Relaxed crystal structures

BiAs (R3m), relaxed in vdW-DF3-opt2:
{"group": "R3m", "cell": {"a": 4.217, "c": 10.938}, "sites": [["Bi", "3a", 0, 0, 0], ["As", "3a", 0, 0, 0.467]]}

TaAs2 (C2/m), relaxed in vdW-DF3-opt2:
{"group": "C2/m", "cell": {"a": 9.397, "b": 3.403, "c": 7.786, "beta": 119.75}, "sites": [["Ta", "4i", 0.1572, 0, 0.1953], ["As", "4i", 0.4063, 0, 0.1087], ["As", "4i", 0.1402, 0, 0.528]]}

ZrAsTe (Immm), relaxed in vdW-DF3-opt2:
{"group": "Immm", "cell": {"a": 3.704, "b": 13.515, "c": 5.438}, "sites": [["Zr", "4g", 0, 0.1198, 0], ["Te", "4h", 0, 0.2081, 0.5], ["As", "4j", 0.5, 0, 0.2574]]}

SnBiAsTe (P-3m1), relaxed in vdW-DF3-opt2:
{"group": "P-3m1", "cell": {"a": 4.255, "c": 15.468}, "sites": [["Sn", "2d", "1/3", "2/3", 0.0721], ["As", "2c", 0, 0, 0.1605], ["Bi", "2d", "2/3", "1/3", 0.2861], ["Te", "2d", "1/3", "2/3", 0.402]]}

Bi2As (P-3m1), relaxed in vdW-DF3-opt2:
{"group": "P-3m1", "cell": {"a": 4.076, "c": 13.596}, "sites": [["Bi", "2d", "1/3", "2/3", 0.0711], ["As", "2d", "2/3", "1/3", 0.2734], ["Bi", "2d", "1/3", "2/3", 0.3863]]}

Bi2As (P-3m1), relaxed in vdW-DF3-opt2:
{"group": "P-3m1", "cell": {"a": 4.319, "c": 11.302}, "sites": [["Bi", "2d", "1/3", "2/3", 0.0788], ["As", "2c", 0, 0, 0.2654], ["Bi", "2d", "2/3", "1/3", 0.3904]]}

PbBiAsTe (P4/mmm), relaxed in vdW-DF3-opt2:
{"group": "P4/mmm", "cell": {"a": 4.421, "c": 6.262}, "sites": [["Bi", "1a", 0, 0, 0], ["As", "1c", 0.5, 0.5, 0], ["Te", "1b", 0, 0, 0.5], ["Pb", "1d", 0.5, 0.5, 0.5]]}

PbBiAsTe (Pmm2), relaxed in vdW-DF3-opt2:
{"group": "Pmm2", "cell": {"a": 4.328, "b": 6.254, "c": 4.686}, "sites": [["Bi", "1a", 0, 0, 0], ["As", "1c", 0.5, 0, 0.39], ["Te", "1b", 0, 0.5, 0.8805], ["Pb", "1d", 0.5, 0.5, 0.405]]}

GeAsTe (P-3m1), relaxed in vdW-DF3-opt2:
{"group": "P-3m1", "cell": {"a": 3.981, "c": 11.128}, "sites": [["As", "2d", "1/3", "2/3", 0.0554], ["Ge", "2c", 0, 0, 0.2266], ["Te", "2d", "2/3", "1/3", 0.3641]]}

SnAsTe (P-3m1), relaxed in vdW-DF3-opt2:
{"group": "P-3m1", "cell": {"a": 4.153, "c": 11.496}, "sites": [["As", "2d", "1/3", "2/3", 0.0498], ["Sn", "2c", 0, 0, 0.2246], ["Te", "2d", "2/3", "1/3", 0.3711]]}

PbAsTe (P-3m1), relaxed in vdW-DF3-opt2:
{"group": "P-3m1", "cell": {"a": 4.218, "c": 11.779}, "sites": [["As", "2d", "1/3", "2/3", 0.0466], ["Pb", "2c", 0, 0, 0.2344], ["Te", "2d", "2/3", "1/3", 0.3831]]}

SnAsTe (R-3m), relaxed in rVV10:
{"group": "R-3m", "cell": {"a": 4.192, "c": 38.134}, "sites": [["As", "6c", 0, 0, 0.3178], ["Sn", "6c", 0, 0, 0.0717], ["Te", "6c", 0, 0, 0.4498]]}

GeAsTe (R-3m), relaxed in vdW-DF3-opt2:
{"group": "R-3m", "cell": {"a": 3.953, "c": 36.485}, "sites": [["As", "6c", 0, 0, 0.3163], ["Ge", "6c", 0, 0, 0.0704], ["Te", "6c", 0, 0, 0.4459]]}
